Relaxed structures from a DFT study of Si on Al's site at the threading mixed (a+c) dislocation in AlN (P63mc)

They can include metastable forms and reference structures, such as a clean host or a free molecule. Learned potentials proposed many of the starting structures, and made any amorphous part.

The defect in the dipole's cell (Al335N336Si, charge -1), relaxed in r2SCAN:
672
Lattice="18.421 -18.8895 1.8583 18.7425 18.8895 -2.6399 0 0 9.9566" pbc="T T T"
N 22.897 11.658 -1.529
Al 27.483 7.233 -1.399
N 19.83 11.709 -1.402
N 16.684 11.796 -1.441
Al 25.936 9.853 -1.259
Al 13.483 9.976 -1.187
N 18.489 14.435 -1.192
N 21.575 14.379 -1.249
N 15.257 14.641 -1.196
Al 24.432 7.206 -1.076
Al 26.066 4.572 -1.045
Al 15.103 7.226 -1.015
Al 22.873 9.873 -0.989
Al 24.465 12.521 -1.003
Al 18.249 7.232 -0.889
Al 21.362 7.207 -0.909
Al 19.781 9.904 -0.881
Al 16.636 9.956 -0.941
Al 15.1 12.733 -0.893
N 20.406 17.106 -0.93
N 17.328 17.181 -0.88
Al 27.889 2.008 -0.779
Al 16.828 4.529 -0.808
Al 19.951 4.528 -0.777
Al 23.032 4.52 -0.848
Al 18.299 12.618 -0.754
Al 21.409 12.573 -0.798
Al 24.838 1.845 -0.691
Al 34.479 0.978 -0.592
Al 31.394 1.217 -0.634
Al 18.673 1.828 -0.591
Al 21.758 1.823 -0.618
Al 29.561 -0.545 -0.522
Al 20.095 15.291 -0.53
Al 17 15.367 -0.495
Al 26.633 -0.819 -0.437
N 31.878 4.681 -0.275
Al 18.927 18.021 -0.21
Al 9.443 0.457 -0.07
Al 33.41 3.697 -0.063
Al 28.482 -3.52 -0.044
N 7.09 4.407 -0.018
Al 6.556 0.78 0.066
Al 3.498 0.869 0.089
Al 13.177 -3.679 0.238
N 28.98 4.638 0.341
N 8.824 7.08 0.277
Al 30.256 -6.18 0.391
Al 5.428 3.536 0.395
N 10.379 9.873 0.397
N 10.374 4.266 0.469
N 27.437 7.247 0.48
N 8.725 -4.669 0.646
Al 8.62 3.436 0.598
N 11.964 7.115 0.626
N 25.899 9.879 0.625
Al 11.767 -6.375 0.718
Al 30.553 3.871 0.748
Al 7.187 6.201 0.688
N 13.519 9.965 0.73
N 7.175 -7.278 0.804
N 26.052 4.554 0.836
N 24.413 7.208 0.811
Al 29.016 6.395 0.9
N 15.122 7.208 0.899
N 22.853 9.886 0.903
N 24.421 12.559 0.884
Al 10.254 -9.024 0.987
Al 10.278 -3.876 1.011
N 32.652 -1.623 1.046
N 13.675 4.417 0.951
N 23.041 4.508 1.045
Al 10.362 6.127 1.02
N 18.264 7.22 1.015
N 21.363 7.203 0.986
N 16.662 9.944 0.966
N 19.782 9.906 1.018
N 15.177 12.737 1.015
N 27.935 1.944 1.108
N 16.849 4.507 1.1
N 19.968 4.513 1.123
Al 27.472 9.002 1.051
N 18.309 12.625 1.149
N 21.387 12.596 1.099
Al 8.746 -6.418 1.215
N 5.833 -4.578 1.185
N 24.862 1.822 1.208
Al 11.932 8.984 1.15
N 34.498 1.053 1.306
N 31.421 1.371 1.261
N 12.499 1.617 1.322
N 15.601 1.77 1.305
N 18.693 1.809 1.312
N 21.78 1.807 1.283
Al 25.981 6.339 1.313
Al 13.497 11.831 1.305
N 29.551 -0.552 1.356
Al 27.622 3.733 1.392
Al 13.552 6.27 1.399
Al 15.064 9.047 1.445
Al 24.409 8.981 1.38
N 20.099 15.329 1.367
N 17.11 15.382 1.395
N 7.801 -1.97 1.509
N 20.505 -0.902 1.513
N 23.58 -0.897 1.485
N 26.641 -0.841 1.459
Al 12.156 3.448 1.529
Al 22.925 6.305 1.545
N 4.738 -1.835 1.628
N 11.318 -1.331 1.632
N 14.346 -0.99 1.631
N 17.427 -0.912 1.558
Al 24.611 3.628 1.634
Al 16.705 6.329 1.589
Al 19.831 6.319 1.632
Al 18.213 9.026 1.586
Al 21.331 8.989 1.563
Al 22.919 11.648 1.559
Al 16.691 11.742 1.614
N 22.319 -14.392 1.72
N 19.204 -14.339 1.748
Al 7.393 -3.751 1.743
N 19.222 -3.609 1.739
N 22.303 -3.615 1.701
N 25.401 -3.593 1.737
Si 32.334 -3.301 1.676
Al 34.297 -0.773 1.709
Al 15.316 3.593 1.706
Al 21.543 3.615 1.743
Al 19.84 11.682 1.676
N 18.915 18.068 1.686
Al 31.307 -0.535 1.812
N 9.415 0.487 1.793
Al 18.443 3.623 1.766
N 33.386 3.784 1.809
Al 21.593 14.353 1.836
N 16.149 -14.271 1.912
N 20.924 -11.689 1.873
N 24.069 -11.745 1.917
N 22.533 -9.026 1.914
N 20.919 -6.317 1.856
N 24.034 -6.327 1.871
N 16.163 -3.629 1.859
N 28.514 -3.486 1.858
Al 23.364 0.917 1.916
Al 26.466 0.984 1.854
Al 29.566 1.345 1.913
Al 18.559 14.39 1.895
Al 15.507 14.496 1.872
Al 18.839 -17.978 1.993
N 17.829 -11.645 1.984
N 19.419 -8.992 1.954
N 25.674 -9.046 2.014
N 17.831 -6.306 1.955
N 27.175 -6.284 2.001
Al 4.409 -3.644 2.006
N 6.565 0.818 1.955
Al 14.124 0.842 2.003
N 3.519 0.898 1.986
Al 17.191 0.905 1.98
Al 20.273 0.911 1.959
N 16.337 -8.978 2.136
N 13.151 -3.756 2.104
Al 25.17 -1.769 2.149
Al 28.26 -1.658 2.135
Al 33.033 2.001 2.077
Al 20.407 17.076 2.149
Al 20.729 -15.297 2.234
N 14.773 -6.339 2.188
Al 19.005 -1.798 2.194
Al 22.083 -1.799 2.156
Al 11.176 0.527 2.175
Al 17.35 17.142 2.192
Al 17.66 -15.258 2.325
N 14.767 -11.606 2.263
N 30.333 -6.232 2.303
Al 15.94 -1.819 2.277
Al 9.488 -1.478 2.337
Al 6.353 -1.016 2.294
N 5.45 3.57 2.302
Al 22.467 -12.62 2.424
Al 17.728 -4.503 2.445
Al 20.79 -4.507 2.356
Al 23.889 -4.503 2.357
Al 12.897 -1.966 2.396
Al 3.257 -0.922 2.367
Al 19.368 -12.581 2.462
Al 20.973 -9.904 2.504
Al 24.092 -9.936 2.531
N 13.265 -8.974 2.459
Al 19.393 -7.2 2.515
Al 22.488 -7.216 2.467
Al 25.622 -7.208 2.539
Al 27.023 -4.439 2.455
N 8.636 3.439 2.489
N 30.421 3.72 2.518
Al 17.894 -9.879 2.623
N 11.716 -6.344 2.596
Al 30.21 -4.324 2.599
N 7.212 6.217 2.597
Al 16.314 -12.538 2.66
N 11.725 -11.6 2.682
Al 27.229 -9.964 2.71
Al 16.339 -7.202 2.694
Al 14.715 -4.55 2.654
Al 8.195 1.598 2.653
Al 5.115 1.743 2.671
Al 2.034 1.805 2.691
Al 28.761 -7.156 2.767
N 10.153 -3.661 2.781
Al 31.961 4.612 2.833
N 28.956 6.361 2.781
Al 14.838 -9.855 2.891
N 10.205 -8.999 2.868
N 10.416 6.123 2.943
N 27.424 8.978 2.935
Al 13.295 -7.21 3.018
Al 7.095 4.374 3.045
Al 13.296 -12.484 3.058
N 8.693 -6.364 3.093
Al 11.708 -4.556 3.111
N 11.972 8.961 3.067
N 25.928 6.309 3.2
N 13.557 11.809 3.216
Al 11.787 -9.858 3.278
N 32.766 -3.123 3.322
N 27.526 3.664 3.259
N 13.583 6.249 3.31
Al 8.798 7.082 3.339
N 24.372 8.965 3.269
N 12.14 3.454 3.422
N 22.886 6.282 3.44
N 15.092 9.034 3.357
N 22.902 11.655 3.449
Al 10.266 -7.252 3.461
N 24.549 3.59 3.526
Al 29.091 4.612 3.458
N 16.706 6.311 3.495
N 19.811 6.302 3.533
N 18.219 9.021 3.491
N 21.314 8.985 3.459
Al 10.363 9.901 3.458
N 16.718 11.752 3.527
N 7.3 -3.665 3.608
N 34.356 -0.648 3.592
N 15.297 3.569 3.613
N 21.497 3.584 3.643
Al 10.415 4.301 3.552
Al 27.485 7.231 3.579
N 19.843 11.699 3.576
N 31.351 -0.516 3.677
N 18.411 3.596 3.67
Al 11.944 7.137 3.685
Al 25.938 9.852 3.719
N 21.592 14.375 3.731
Al 8.849 -4.628 3.763
N 23.316 0.882 3.818
N 26.422 0.945 3.758
N 29.535 1.3 3.804
Al 13.485 9.974 3.785
N 18.538 14.418 3.801
N 15.453 14.493 3.76
N 18.861 -17.939 3.893
Al 7.226 -7.263 3.901
N 4.361 -3.598 3.896
N 14.098 0.805 3.899
N 17.155 0.871 3.88
N 20.23 0.878 3.86
Al 26.068 4.571 3.933
Al 24.433 7.205 3.902
N 28.251 -1.691 4.033
N 11.157 0.555 4.05
N 33.035 2.065 3.964
Al 13.651 4.465 4.011
Al 15.103 7.223 3.964
Al 16.649 9.933 4.04
Al 22.875 9.871 3.989
Al 24.467 12.52 3.975
N 20.746 -15.268 4.136
N 18.963 -1.831 4.093
N 22.046 -1.83 4.057
N 25.144 -1.801 4.052
Al 32.79 -1.502 4.119
Al 23.033 4.519 4.13
Al 18.253 7.225 4.091
Al 21.364 7.204 4.069
Al 19.786 9.898 4.099
Al 15.145 12.659 4.081
N 20.419 17.101 4.053
N 17.344 17.162 4.105
N 17.667 -15.219 4.217
N 15.898 -1.859 4.173
N 9.433 -1.376 4.239
N 6.302 -0.962 4.196
Al 27.891 2.009 4.201
Al 16.828 4.528 4.17
Al 19.952 4.525 4.202
Al 18.311 12.601 4.222
Al 21.414 12.57 4.181
N 22.476 -12.599 4.326
Al 5.858 -4.602 4.283
N 17.683 -4.532 4.338
N 20.758 -4.53 4.255
N 23.872 -4.526 4.262
N 12.878 -2.022 4.274
N 3.219 -0.874 4.267
Al 31.4 1.253 4.343
Al 24.842 1.843 4.287
N 19.366 -12.56 4.358
N 20.964 -9.898 4.403
N 24.097 -9.934 4.438
N 19.365 -7.209 4.41
N 22.474 -7.225 4.37
N 27.026 -4.464 4.367
Al 29.601 -0.534 4.446
Al 34.532 1.041 4.407
Al 12.502 1.686 4.392
Al 15.586 1.802 4.379
Al 18.674 1.827 4.388
Al 21.761 1.821 4.36
N 16.297 -12.511 4.545
N 17.87 -9.872 4.515
N 25.623 -7.224 4.453
N 14.651 -4.586 4.538
N 30.21 -4.373 4.545
Al 26.655 -0.819 4.545
N 8.147 1.661 4.544
Al 17.044 15.335 4.487
Al 20.112 15.286 4.456
Al 17.373 -17.029 4.616
N 27.252 -9.976 4.625
N 16.294 -7.215 4.582
Al 7.753 -2.045 4.609
Al 17.415 -0.888 4.636
Al 20.493 -0.886 4.59
Al 23.575 -0.881 4.564
N 5.08 1.79 4.57
N 2.003 1.85 4.589
N 28.787 -7.18 4.682
Al 4.719 -1.868 4.707
Al 11.291 -1.209 4.728
Al 14.335 -0.946 4.707
N 31.87 4.684 4.701
Al 19.243 -14.369 4.829
Al 22.342 -14.417 4.794
N 14.797 -9.86 4.776
Al 19.216 -3.592 4.818
Al 22.299 -3.599 4.777
Al 25.414 -3.573 4.808
Al 18.932 18.015 4.765
N 13.251 -12.496 4.935
N 13.237 -7.237 4.902
Al 20.919 -6.304 4.934
Al 24.03 -6.311 4.944
Al 16.166 -3.603 4.945
Al 28.613 -3.502 4.917
Al 9.445 0.458 4.907
Al 33.41 3.718 4.918
Al 16.209 -14.309 5.004
Al 24.067 -11.751 4.987
Al 20.941 -11.699 4.952
Al 19.434 -8.989 5.036
Al 22.533 -9.019 4.989
Al 17.84 -6.293 5.039
N 11.621 -4.635 4.979
Al 6.561 0.78 5.045
N 7.093 4.409 4.96
Al 17.866 -11.658 5.07
Al 25.662 -9.034 5.083
Al 27.167 -6.258 5.076
Al 3.509 0.87 5.067
N 11.739 -9.879 5.159
Al 16.366 -8.976 5.225
Al 13.177 -3.679 5.216
N 10.206 -7.283 5.34
Al 14.796 -6.32 5.282
Al 30.321 -6.1 5.339
N 28.981 4.636 5.32
N 8.827 7.085 5.254
Al 14.822 -11.627 5.357
Al 5.432 3.538 5.373
N 10.374 4.267 5.446
N 10.391 9.887 5.367
N 27.436 7.247 5.458
Al 13.308 -8.986 5.553
N 8.727 -4.67 5.623
Al 8.622 3.436 5.577
N 11.962 7.115 5.603
N 25.897 9.88 5.604
Al 11.767 -6.374 5.696
Al 30.553 3.869 5.738
Al 7.19 6.204 5.665
N 13.514 9.955 5.706
Al 11.784 -11.628 5.781
N 7.177 -7.279 5.782
N 26.053 4.553 5.815
N 24.413 7.209 5.789
N 13.675 4.417 5.929
Al 29.015 6.394 5.878
N 15.122 7.207 5.877
N 16.66 9.944 5.95
N 22.851 9.889 5.882
N 24.415 12.561 5.863
Al 10.255 -9.025 5.966
Al 10.279 -3.875 5.99
N 32.722 -1.498 5.998
N 23.041 4.509 6.023
Al 10.361 6.128 5.999
N 18.264 7.221 5.995
N 21.363 7.205 5.965
Al 27.47 9.002 6.029
N 19.778 9.911 5.998
N 15.149 12.69 5.993
N 27.936 1.94 6.089
N 16.849 4.506 6.078
N 19.969 4.514 6.102
Al 11.929 8.982 6.13
N 18.287 12.626 6.124
N 21.376 12.6 6.078
Al 8.748 -6.418 6.193
N 5.839 -4.579 6.163
Al 32.478 -3.315 6.186
N 31.42 1.39 6.242
N 24.865 1.821 6.187
N 29.581 -0.561 6.325
N 34.522 1.062 6.314
N 12.499 1.616 6.301
N 15.601 1.771 6.283
N 18.694 1.809 6.29
N 21.781 1.807 6.261
Al 25.98 6.339 6.292
Al 13.491 11.806 6.286
N 26.659 -0.846 6.44
Al 27.623 3.73 6.372
Al 13.552 6.27 6.378
Al 15.062 9.044 6.424
Al 24.407 8.982 6.359
N 20.033 15.325 6.353
N 16.917 15.358 6.386
N 17.361 -16.961 6.516
N 7.804 -1.971 6.488
N 17.428 -0.912 6.536
N 20.509 -0.902 6.491
N 23.588 -0.897 6.463
Al 12.157 3.448 6.508
Al 22.924 6.306 6.523
Al 21.328 8.993 6.541
Al 22.912 11.652 6.538
N 4.744 -1.837 6.608
N 11.318 -1.332 6.611
N 14.346 -0.99 6.609
Al 24.612 3.627 6.612
Al 16.705 6.329 6.567
Al 19.831 6.32 6.611
Al 18.211 9.028 6.566
Al 16.675 11.749 6.604
N 22.324 -14.389 6.698
N 19.212 -14.331 6.726
Al 7.396 -3.751 6.722
N 19.225 -3.609 6.716
N 22.313 -3.614 6.679
N 25.432 -3.593 6.711
Al 34.319 -0.763 6.701
Al 15.316 3.593 6.685
Al 18.444 3.623 6.744
Al 21.543 3.615 6.721
Al 19.826 11.693 6.655
N 18.864 18.054 6.662
N 20.922 -6.316 6.834
N 24.042 -6.326 6.849
N 16.164 -3.629 6.837
N 28.63 -3.503 6.835
Al 31.334 -0.517 6.798
N 9.416 0.487 6.77
Al 26.468 0.979 6.833
N 33.385 3.794 6.788
Al 21.555 14.357 6.815
Al 15.223 14.48 6.779
N 16.153 -14.263 6.891
N 20.927 -11.686 6.851
N 24.071 -11.743 6.896
N 19.421 -8.991 6.932
N 22.536 -9.023 6.892
N 17.832 -6.305 6.933
N 6.567 0.817 6.934
Al 20.274 0.911 6.937
Al 23.365 0.916 6.894
Al 29.563 1.334 6.887
Al 18.455 14.395 6.867
Al 18.859 -17.967 6.97
N 17.831 -11.642 6.962
N 25.678 -9.041 6.993
N 27.189 -6.28 6.986
Al 4.416 -3.645 6.987
Al 14.125 0.842 6.981
N 3.523 0.897 6.966
Al 17.191 0.905 6.958
N 16.337 -8.977 7.114
N 13.15 -3.756 7.082
Al 22.088 -1.799 7.133
Al 25.18 -1.77 7.124
Al 28.287 -1.67 7.105
Al 33.034 2.013 7.052
Al 20.373 17.077 7.126
Al 20.735 -15.293 7.212
N 14.765 -11.604 7.242
N 14.773 -6.339 7.166
Al 19.007 -1.797 7.172
Al 11.176 0.527 7.154
Al 17.288 17.123 7.177
Al 17.671 -15.241 7.306
N 30.392 -6.178 7.26
Al 20.795 -4.505 7.333
Al 23.904 -4.501 7.331
Al 15.941 -1.819 7.255
Al 9.488 -1.478 7.316
Al 6.354 -1.017 7.273
Al 3.261 -0.923 7.347
N 5.451 3.568 7.281
Al 19.372 -12.576 7.441
Al 22.469 -12.618 7.402
N 13.263 -8.973 7.437
Al 22.492 -7.213 7.445
Al 17.73 -4.503 7.423
Al 27.067 -4.431 7.426
Al 12.897 -1.966 7.375
Al 20.975 -9.902 7.483
Al 24.095 -9.934 7.51
Al 19.395 -7.198 7.493
Al 25.63 -7.204 7.523
N 8.637 3.438 7.468
N 30.42 3.731 7.507
Al 16.315 -12.531 7.639
Al 17.895 -9.877 7.601
N 11.715 -6.343 7.574
Al 14.715 -4.549 7.632
Al 8.196 1.597 7.632
Al 5.117 1.742 7.65
N 7.21 6.213 7.574
N 11.722 -11.598 7.661
Al 27.236 -9.955 7.684
Al 16.339 -7.201 7.672
Al 28.788 -7.133 7.735
Al 2.038 1.803 7.669
N 10.203 -8.997 7.846
N 10.149 -3.661 7.761
Al 31.961 4.618 7.817
N 28.954 6.365 7.759
Al 14.837 -9.853 7.869
Al 30.278 -4.357 7.873
N 10.415 6.12 7.922
N 27.422 8.98 7.913
Al 13.293 -12.481 8.037
Al 13.295 -7.209 7.996
N 32.149 -3.443 8.003
Al 7.095 4.372 8.023
N 11.97 8.954 8.049
N 8.69 -6.363 8.072
Al 11.706 -4.556 8.09
N 27.524 3.663 8.238
N 25.927 6.309 8.179
N 24.37 8.967 8.248
N 13.531 11.812 8.203
Al 11.786 -9.856 8.257
N 13.585 6.248 8.288
Al 8.794 7.074 8.316
N 15.088 9.039 8.335
Al 10.263 -7.251 8.44
N 12.141 3.453 8.4
Al 29.086 4.617 8.437
N 22.884 6.284 8.418
N 21.31 8.989 8.437
Al 10.348 9.873 8.438
N 24.547 3.591 8.504
Al 10.415 4.299 8.53
N 16.705 6.314 8.473
N 19.808 6.306 8.511
N 18.209 9.035 8.47
N 7.29 -3.665 8.588
N 34.214 -0.781 8.586
N 15.297 3.569 8.591
N 18.41 3.597 8.648
N 21.495 3.586 8.621
Al 8.842 -4.627 8.743
N 31.306 -0.564 8.67
N 26.416 0.946 8.736
Al 11.945 7.133 8.665
N 20.228 0.879 8.838
N 23.311 0.883 8.796
N 29.528 1.286 8.777
N 18.868 -17.942 8.872
Al 7.221 -7.261 8.88
N 4.337 -3.598 8.877
N 14.098 0.805 8.877
N 17.154 0.871 8.857
N 33.014 2.044 8.929
N 22.037 -1.83 9.034
N 25.124 -1.8 9.026
N 28.218 -1.705 9.006
N 11.155 0.555 9.028
Al 13.652 4.464 8.99
N 20.748 -15.269 9.115
N 18.96 -1.831 9.07
Al 32.6 -1.739 9.077
N 17.671 -15.216 9.201
N 20.749 -4.531 9.231
N 23.843 -4.529 9.234
N 15.896 -1.859 9.151
N 9.429 -1.376 9.217
N 6.292 -0.963 9.175
N 3.197 -0.877 9.246
N 19.367 -12.559 9.337
N 22.476 -12.6 9.304
N 22.469 -7.227 9.348
Al 5.843 -4.599 9.262
N 17.68 -4.533 9.316
N 26.941 -4.471 9.326
N 12.877 -2.022 9.253
N 20.963 -9.899 9.382
N 24.094 -9.937 9.416
N 19.363 -7.21 9.388
N 25.613 -7.231 9.432
Al 12.501 1.686 9.371
Al 15.585 1.803 9.357
N 16.298 -12.508 9.524
N 17.87 -9.871 9.493
N 14.65 -4.586 9.516
Al 23.564 -0.878 9.542
N 8.143 1.66 9.522
N 5.073 1.788 9.548
Al 17.386 -17.023 9.604
N 27.244 -9.992 9.599
N 16.293 -7.215 9.56
N 28.758 -7.24 9.644
N 29.914 -4.545 9.602
Al 7.747 -2.043 9.587
Al 17.413 -0.887 9.614
Al 20.488 -0.885 9.569
N 1.987 1.844 9.568
Al 4.704 -1.867 9.686
Al 11.289 -1.209 9.706
Al 14.334 -0.946 9.685
Al 19.247 -14.367 9.81
Al 22.343 -14.418 9.773
N 14.797 -9.858 9.754
Al 19.211 -3.592 9.797
Al 22.284 -3.599 9.755
Al 25.369 -3.574 9.784
N 13.251 -12.491 9.914
Al 20.941 -11.699 9.93
N 13.236 -7.237 9.88
Al 20.916 -6.304 9.911
Al 24.024 -6.312 9.92
Al 16.164 -3.603 9.923
Al 16.211 -14.305 9.984
Al 24.066 -11.753 9.965
Al 17.867 -11.657 10.049
Al 19.433 -8.989 10.014
Al 22.532 -9.02 9.967
Al 17.839 -6.293 10.017
Al 27.163 -6.262 10.038
N 11.621 -4.635 9.958
N 11.738 -9.878 10.138
Al 25.66 -9.039 10.058
Al 16.366 -8.975 10.204
Al 14.823 -11.625 10.336
N 10.205 -7.282 10.319
Al 14.795 -6.319 10.26
Al 13.308 -8.986 10.532
Al 11.783 -11.626 10.759
N 17.328 -16.995 11.497
